Relaxed point defects in FeNi2Pd3 (Cmmm)

Each is one defect in a periodic cell, named by the atoms that it adds and removes. Nearby atoms may have rearranged, and its site needn't be the most stable one. Unless it was free, the lattice is the bulk crystal's, which may come from another functional.

One interstitial H atom (Fe2HNi4Pd6, net moment 11.5 μB), relaxed in r2SCAN with the lattice free:
13
Lattice="7.7084 0.0024 0 11.5627 0.0037 3.6051 1.9253 -5.7684 0" pbc="T T T"
Fe 5.726 -5.743 0.01
Fe 9.581 -5.741 0.017
Ni 7.654 -3.84 0.037
Ni 1.874 -1.834 0.011
Ni 5.729 -1.833 0.016
Pd 11.505 -5.747 1.816
Pd 15.364 -5.729 1.816
Pd 9.557 -3.786 1.816
H 11.51 -3.774 1.816
Pd 13.46 -3.79 1.816
Pd 7.653 -1.884 1.816
Pd 11.511 -1.859 1.816
Ni 15.362 -3.838 3.595
